Relaxed structures from a DFT study of gaseous As(NH2)3; name: triaminoarsine

They can include metastable forms and fragments. An ion may have rearranged or come apart. Learned potentials proposed many of the starting structures.

The neutral form of As(NH2)3 (1 As, 6 H and 3 N atoms, singlet), relaxed in ωB97X-D3(BJ):
10
pbc="F F F"
As 0.78 -0.461 0.191
N -0.607 -0.587 1.393
H -0.343 -0.445 2.358
H -1.423 -0.037 1.156
N -0.352 -0.844 -1.226
H 0.138 -0.751 -2.108
H -0.707 -1.79 -1.152
N 0.929 1.294 -0.342
H 1.539 1.858 0.232
H 0.046 1.763 -0.503

The cation of As(NH2)3 (1 As, 6 H and 3 N atoms, charge +1, doublet), relaxed in ωB97X-D3(BJ):
10
pbc="F F F"
As 0.506 -0.309 0.216
N -0.818 -0.16 1.401
H -0.565 -0.144 2.382
H -1.639 -0.728 1.216
N -0.257 -1.061 -1.209
H -0.129 -0.567 -2.086
H -0.171 -2.066 -1.308
N 0.836 1.368 -0.293
H 1.767 1.576 -0.635
H 0.47 2.091 0.317
